Relaxed structures from a DFT study of the etch step (*Si)(*SiH)2SiH + H2O(g) → (*Si)(*SiH)2Si(OH) + H2(g) (H2O replacing H) on Si(110), with one H on each top Si atom

They can include metastable forms, forms that only their symmetry keeps from distorting, and reference structures, such as a clean host or a free molecule. Many lattices were held, and may come from another functional. Learned potentials proposed many of the starting structures, and made any amorphous part.

A slab (26 H, 1 O and 60 Si atoms), relaxed in r2SCAN+rVV10 with the first 24 atoms held:
87
Lattice="11.531 0 0 0 10.8715 0 0 0 25" pbc="T T F"
H 0 0.874 6
H 3.844 0.874 6
H 7.687 0.874 6
H 1.922 3.203 6
H 5.766 3.203 6
H 9.609 3.203 6
H 0 6.309 6
H 3.844 6.309 6
H 7.687 6.309 6
H 1.922 8.639 6
H 5.766 8.639 6
H 9.609 8.639 6
Si 0 0 7.214
Si 3.844 0 7.214
Si 7.687 0 7.214
Si 1.922 4.077 7.214
Si 5.766 4.077 7.214
Si 9.609 4.077 7.214
Si 0 5.436 7.214
Si 3.844 5.436 7.214
Si 7.687 5.436 7.214
Si 1.922 9.513 7.214
Si 5.766 9.513 7.214
Si 9.609 9.513 7.214
Si -0.001 1.36 9.127
Si 3.843 1.36 9.125
Si 7.687 1.36 9.124
Si 1.921 2.718 9.127
Si 5.765 2.718 9.126
Si 9.608 2.718 9.127
Si 0 6.795 9.126
Si 3.844 6.795 9.127
Si 7.687 6.795 9.127
Si 1.921 8.152 9.126
Si 5.765 8.154 9.128
Si 9.609 8.152 9.127
Si 1.922 4.08 11.044
Si 5.765 4.079 11.042
Si 9.607 4.079 11.044
Si 3.845 5.439 11.046
Si 7.685 5.439 11.048
Si 11.53 5.435 11.043
Si 1.92 9.511 11.044
Si 5.765 9.512 11.047
Si 9.608 9.51 11.044
Si 3.842 10.868 11.039
Si 7.687 10.869 11.038
Si 11.53 10.869 11.043
Si -0.001 1.358 12.959
Si 3.841 1.36 12.952
Si 7.689 1.354 12.953
Si 1.919 2.718 12.96
Si 5.767 2.712 12.955
Si 9.608 2.715 12.959
Si 3.848 6.8 12.965
Si 7.681 6.799 12.969
Si 11.529 6.791 12.962
Si 1.92 8.149 12.961
Si 5.765 8.171 12.979
Si 9.608 8.151 12.964
Si 7.696 -0.001 14.869
Si 1.921 4.083 14.869
Si 5.763 4.08 14.863
Si 9.607 4.08 14.869
Si 3.843 5.424 14.87
Si 7.685 5.421 14.873
Si 11.529 5.422 14.871
Si 1.915 9.517 14.867
Si 5.769 9.537 14.9
Si 9.609 9.52 14.87
Si 3.834 10.86 14.857
Si 11.529 10.862 14.868
H 0.002 0.864 16.08
H 3.782 0.894 16.051
H 7.743 0.904 16.056
H 1.925 3.21 16.082
H 5.759 3.202 16.077
H 9.605 3.208 16.082
H 3.849 6.29 16.088
H 7.68 6.279 16.096
H 11.528 6.295 16.085
H 1.922 8.649 16.083
H 5.761 8.657 16.104
H 9.607 8.65 16.085
H 5.012 0.63 17.636
O 5.799 0.26 18.052
H 6.426 0.991 18.059

A slab (26 H, 1 O and 60 Si atoms), relaxed in r2SCAN+rVV10 with the first 24 atoms held:
87
Lattice="11.531 0 0 0 10.8715 0 0 0 25" pbc="T T F"
H 0 0.874 6
H 3.844 0.874 6
H 7.687 0.874 6
H 1.922 3.203 6
H 5.766 3.203 6
H 9.609 3.203 6
H 0 6.309 6
H 3.844 6.309 6
H 7.687 6.309 6
H 1.922 8.639 6
H 5.766 8.639 6
H 9.609 8.639 6
Si 0 0 7.214
Si 3.844 0 7.214
Si 7.687 0 7.214
Si 1.922 4.077 7.214
Si 5.766 4.077 7.214
Si 9.609 4.077 7.214
Si 0 5.436 7.214
Si 3.844 5.436 7.214
Si 7.687 5.436 7.214
Si 1.922 9.513 7.214
Si 5.766 9.513 7.214
Si 9.609 9.513 7.214
Si 3.843 1.359 9.126
Si 7.687 1.359 9.127
Si 11.529 1.359 9.127
Si 1.921 2.716 9.127
Si 5.765 2.716 9.124
Si 9.609 2.718 9.128
Si 0 6.795 9.127
Si 3.843 6.797 9.124
Si 7.688 6.796 9.126
Si 1.921 8.154 9.127
Si 5.766 8.154 9.126
Si 9.61 8.154 9.127
Si 7.687 0.001 11.047
Si 1.922 4.077 11.043
Si 5.764 4.082 11.036
Si 9.609 4.077 11.046
Si 0 5.435 11.045
Si 3.842 5.437 11.039
Si 7.688 5.436 11.042
Si 1.92 9.514 11.045
Si 5.767 9.513 11.045
Si 9.607 9.51 11.047
Si 3.844 10.87 11.043
Si 11.528 10.87 11.045
Si -0.001 1.36 12.961
Si 3.848 1.368 12.954
Si 7.684 1.362 12.964
Si 1.921 2.719 12.962
Si 5.768 2.732 12.959
Si 9.607 2.718 12.965
Si 0 6.791 12.965
Si 3.843 6.796 12.955
Si 7.682 6.785 12.966
Si 9.606 8.145 12.963
Si 1.921 8.153 12.962
Si 5.765 8.151 12.961
Si 1.923 4.09 14.868
Si 5.763 4.078 14.894
Si 9.607 4.081 14.878
Si 3.844 5.434 14.867
Si 7.684 5.422 14.884
Si 11.528 5.423 14.875
Si 1.92 9.523 14.871
Si 5.772 9.518 14.871
Si 9.61 9.516 14.868
Si 3.848 10.856 14.853
Si 7.692 10.863 14.873
Si 11.528 10.862 14.868
H 3.848 0.861 16.074
H 7.695 0.855 16.091
H 11.527 0.861 16.083
H 1.932 3.215 16.081
H 9.616 3.205 16.088
H 0.001 6.297 16.087
H 3.824 6.316 16.073
H 7.699 6.31 16.085
H 5.759 8.649 16.087
H 9.613 8.648 16.085
H 1.931 8.656 16.088
H 5.175 2.421 16.329
O 5.826 3.13 16.259
H 5.738 5.138 18.118
H 5.723 5.861 18.303

A slab (26 H, 1 O and 60 Si atoms), relaxed in r2SCAN+rVV10 with the first 24 atoms held:
87
Lattice="11.531 0 0 0 10.8715 0 0 0 25" pbc="T T F"
H 0 0.874 6
H 3.844 0.874 6
H 7.687 0.874 6
H 1.922 3.203 6
H 5.766 3.203 6
H 9.609 3.203 6
H 0 6.309 6
H 3.844 6.309 6
H 7.687 6.309 6
H 1.922 8.639 6
H 5.766 8.639 6
H 9.609 8.639 6
Si 0 0 7.214
Si 3.844 0 7.214
Si 7.687 0 7.214
Si 1.922 4.077 7.214
Si 5.766 4.077 7.214
Si 9.609 4.077 7.214
Si 0 5.436 7.214
Si 3.844 5.436 7.214
Si 7.687 5.436 7.214
Si 1.922 9.513 7.214
Si 5.766 9.513 7.214
Si 9.609 9.513 7.214
Si 0 1.36 9.127
Si 3.843 1.36 9.125
Si 7.687 1.361 9.125
Si 1.921 2.718 9.128
Si 5.765 2.718 9.126
Si 9.608 2.719 9.128
Si -0.001 6.795 9.127
Si 3.843 6.796 9.127
Si 7.686 6.795 9.127
Si 1.921 8.152 9.127
Si 5.765 8.154 9.127
Si 9.609 8.152 9.127
Si 1.922 4.079 11.045
Si 5.764 4.078 11.043
Si 9.606 4.079 11.045
Si 3.844 5.439 11.047
Si 7.684 5.439 11.046
Si 11.529 5.434 11.044
Si 1.92 9.512 11.044
Si 5.764 9.513 11.046
Si 9.608 9.512 11.044
Si 3.842 10.87 11.039
Si 7.686 10.87 11.039
Si 11.529 10.87 11.043
Si 3.841 1.358 12.954
Si 7.686 1.358 12.954
Si 11.529 1.36 12.96
Si 1.92 2.717 12.961
Si 5.763 2.715 12.958
Si 9.607 2.717 12.961
Si 3.848 6.801 12.965
Si 7.679 6.8 12.965
Si 11.529 6.792 12.962
Si 9.607 8.15 12.961
Si 1.92 8.15 12.962
Si 5.764 8.173 12.978
Si 1.921 4.084 14.871
Si 5.763 4.084 14.865
Si 9.606 4.084 14.87
Si 3.842 5.427 14.871
Si 7.685 5.426 14.87
Si 11.529 5.424 14.871
Si 1.915 9.518 14.869
Si 5.764 9.533 14.906
Si 9.609 9.518 14.867
Si 3.833 10.863 14.862
Si 7.693 10.864 14.863
Si 11.528 10.863 14.867
H 3.779 0.901 16.049
H 7.747 0.901 16.05
H 11.527 0.861 16.083
H 1.925 3.213 16.085
H 5.763 3.208 16.08
H 9.602 3.213 16.085
H 3.846 6.294 16.088
H 7.682 6.293 16.088
H 11.529 6.296 16.086
H 5.763 8.641 16.099
H 1.919 8.651 16.086
H 9.606 8.651 16.085
H 5.039 0.78 17.708
H 6.551 0.737 17.839
O 5.756 0.242 18.061

A slab (26 H, 1 O and 60 Si atoms), relaxed in r2SCAN+rVV10 with the first 24 atoms held:
87
Lattice="11.531 0 0 0 10.8715 0 0 0 25" pbc="T T F"
H 0 0.874 6
H 3.844 0.874 6
H 7.687 0.874 6
H 1.922 3.203 6
H 5.766 3.203 6
H 9.609 3.203 6
H 0 6.309 6
H 3.844 6.309 6
H 7.687 6.309 6
H 1.922 8.639 6
H 5.766 8.639 6
H 9.609 8.639 6
Si 0 0 7.214
Si 3.844 0 7.214
Si 7.687 0 7.214
Si 1.922 4.077 7.214
Si 5.766 4.077 7.214
Si 9.609 4.077 7.214
Si 0 5.436 7.214
Si 3.844 5.436 7.214
Si 7.687 5.436 7.214
Si 1.922 9.513 7.214
Si 5.766 9.513 7.214
Si 9.609 9.513 7.214
Si 0.001 1.359 9.127
Si 3.843 1.359 9.126
Si 7.687 1.359 9.127
Si 1.922 2.717 9.125
Si 5.765 2.717 9.124
Si 9.609 2.717 9.128
Si 0 6.796 9.126
Si 3.844 6.796 9.128
Si 7.687 6.796 9.126
Si 1.922 8.154 9.128
Si 5.765 8.154 9.127
Si 9.609 8.153 9.126
Si 3.843 0 11.044
Si 1.922 4.08 11.039
Si 5.765 4.08 11.038
Si 9.609 4.079 11.044
Si 0 5.437 11.043
Si 3.844 5.438 11.047
Si 7.687 5.437 11.043
Si 1.923 9.51 11.048
Si 5.763 9.511 11.047
Si 9.609 9.514 11.043
Si 0.001 10.87 11.044
Si 7.686 10.869 11.044
Si 0.002 1.362 12.959
Si 3.842 1.366 12.958
Si 7.688 1.362 12.958
Si 1.92 2.725 12.957
Si 5.767 2.72 12.953
Si 9.61 2.719 12.961
Si 0 6.796 12.962
Si 3.843 6.777 12.98
Si 7.686 6.799 12.96
Si 1.927 8.148 12.967
Si 5.758 8.149 12.965
Si 9.61 8.155 12.96
Si 1.914 4.079 14.873
Si 5.774 4.083 14.863
Si 9.61 4.087 14.869
Si -0.001 5.429 14.87
Si 3.842 5.412 14.904
Si 7.69 5.429 14.865
Si 1.92 9.524 14.871
Si 5.766 9.526 14.869
Si 9.61 9.524 14.867
Si 0 10.866 14.867
Si 3.842 10.866 14.864
Si 7.689 10.866 14.866
H 3.844 0.868 16.082
H 7.687 0.866 16.081
H 11.526 0.864 16.083
H 1.868 3.175 16.059
H 5.823 3.18 16.054
H 9.604 3.217 16.085
H 3.849 6.305 16.097
H 7.684 6.296 16.082
H 11.529 6.301 16.083
H 1.923 8.659 16.09
H 5.766 8.663 16.088
H 9.609 8.653 16.082
H 3.753 2.926 17.47
O 3.743 3.75 17.969
H 4.603 3.777 18.4

A slab (26 H, 1 O and 60 Si atoms), relaxed in r2SCAN+rVV10 with the first 24 atoms held:
87
Lattice="11.531 0 0 0 10.8715 0 0 0 25" pbc="T T F"
H 0 0.874 6
H 3.844 0.874 6
H 7.687 0.874 6
H 1.922 3.203 6
H 5.766 3.203 6
H 9.609 3.203 6
H 0 6.309 6
H 3.844 6.309 6
H 7.687 6.309 6
H 1.922 8.639 6
H 5.766 8.639 6
H 9.609 8.639 6
Si 0 0 7.214
Si 3.844 0 7.214
Si 7.687 0 7.214
Si 1.922 4.077 7.214
Si 5.766 4.077 7.214
Si 9.609 4.077 7.214
Si 0 5.436 7.214
Si 3.844 5.436 7.214
Si 7.687 5.436 7.214
Si 1.922 9.513 7.214
Si 5.766 9.513 7.214
Si 9.609 9.513 7.214
Si 0 1.36 9.127
Si 3.843 1.36 9.125
Si 7.687 1.36 9.124
Si 1.922 2.718 9.127
Si 5.765 2.718 9.126
Si 9.609 2.718 9.127
Si 0 6.795 9.126
Si 3.844 6.795 9.127
Si 7.686 6.795 9.127
Si 1.921 8.152 9.126
Si 5.765 8.153 9.127
Si 9.609 8.152 9.126
Si 1.923 4.079 11.045
Si 5.765 4.078 11.044
Si 9.607 4.079 11.045
Si -0.001 5.435 11.043
Si 3.845 5.438 11.046
Si 7.685 5.438 11.046
Si 1.921 9.511 11.044
Si 5.765 9.512 11.046
Si 9.608 9.511 11.043
Si -0.001 10.869 11.043
Si 3.843 10.869 11.038
Si 7.687 10.869 11.038
Si 3.841 1.355 12.955
Si 7.688 1.353 12.955
Si 11.53 1.358 12.959
Si 1.921 2.716 12.96
Si 5.765 2.711 12.957
Si 9.607 2.715 12.96
Si -0.001 6.793 12.96
Si 3.85 6.801 12.964
Si 7.68 6.801 12.964
Si 1.921 8.15 12.961
Si 5.765 8.173 12.978
Si 9.608 8.151 12.962
Si 1.92 4.083 14.868
Si 5.765 4.084 14.861
Si 9.607 4.083 14.868
Si 3.842 5.425 14.869
Si 7.687 5.426 14.869
Si 11.529 5.424 14.868
Si 1.919 9.52 14.866
Si 5.766 9.537 14.904
Si 9.61 9.518 14.869
Si 3.836 10.866 14.867
Si 7.695 10.867 14.87
Si 11.529 10.861 14.866
H 0 0.861 16.08
H 3.788 0.896 16.059
H 7.748 0.903 16.055
H 1.922 3.214 16.084
H 5.763 3.212 16.081
H 9.605 3.214 16.084
H 3.846 6.29 16.088
H 7.681 6.291 16.088
H 11.53 6.296 16.082
H 5.764 8.641 16.096
H 9.609 8.649 16.084
H 1.92 8.651 16.083
H 5.984 1.155 17.549
O 5.882 0.289 17.956
H 5.023 0.328 18.388

A slab (24 H, 1 O and 60 Si atoms), relaxed in r2SCAN+rVV10 with the first 24 atoms held:
85
Lattice="11.531 0 0 0 10.8715 0 0 0 25" pbc="T T F"
H 0 0.874 6
H 3.844 0.874 6
H 7.687 0.874 6
H 1.922 3.203 6
H 5.766 3.203 6
H 9.609 3.203 6
H 0 6.309 6
H 3.844 6.309 6
H 7.687 6.309 6
H 1.922 8.639 6
H 5.766 8.639 6
H 9.609 8.639 6
Si 0 0 7.214
Si 3.844 0 7.214
Si 7.687 0 7.214
Si 1.922 4.077 7.214
Si 5.766 4.077 7.214
Si 9.609 4.077 7.214
Si 0 5.436 7.214
Si 3.844 5.436 7.214
Si 7.687 5.436 7.214
Si 1.922 9.513 7.214
Si 5.766 9.513 7.214
Si 9.609 9.513 7.214
Si 0.001 1.359 9.127
Si 3.843 1.359 9.127
Si 7.688 1.359 9.126
Si 1.922 2.718 9.128
Si 5.765 2.717 9.124
Si 9.61 2.717 9.127
Si 0.001 6.795 9.127
Si 3.843 6.796 9.126
Si 7.688 6.797 9.124
Si 1.922 8.154 9.127
Si 5.765 8.153 9.126
Si 9.61 8.154 9.127
Si 3.843 0 11.046
Si 1.921 4.077 11.046
Si 5.766 4.083 11.037
Si 9.609 4.077 11.043
Si 0 5.436 11.045
Si 3.843 5.436 11.043
Si 7.688 5.437 11.04
Si 1.923 9.51 11.047
Si 5.764 9.513 11.044
Si 9.611 9.513 11.045
Si 0.002 10.87 11.045
Si 7.687 10.869 11.042
Si 0 1.36 12.962
Si 3.845 1.362 12.964
Si 7.682 1.368 12.953
Si 1.922 2.718 12.965
Si 5.762 2.73 12.957
Si 9.609 2.719 12.962
Si -0.001 6.792 12.966
Si 3.848 6.787 12.966
Si 7.686 6.795 12.957
Si 1.923 8.147 12.964
Si 5.765 8.152 12.961
Si 9.609 8.153 12.963
Si 1.922 4.08 14.878
Si 5.762 4.074 14.893
Si 9.606 4.089 14.869
Si 0.001 5.423 14.875
Si 3.845 5.421 14.882
Si 7.682 5.429 14.867
Si 1.921 9.517 14.87
Si 5.758 9.52 14.87
Si 9.611 9.523 14.871
Si 0.002 10.863 14.869
Si 3.838 10.864 14.872
Si 7.683 10.857 14.852
H 0.002 0.862 16.084
H 3.834 0.859 16.088
H 7.681 0.865 16.071
H 1.914 3.206 16.089
H 9.601 3.212 16.08
H 3.838 6.305 16.088
H 7.693 6.308 16.077
H 11.528 6.298 16.087
H 1.919 8.647 16.085
H 5.772 8.651 16.086
H 9.6 8.655 16.088
H 6.348 2.429 16.337
O 5.691 3.131 16.26
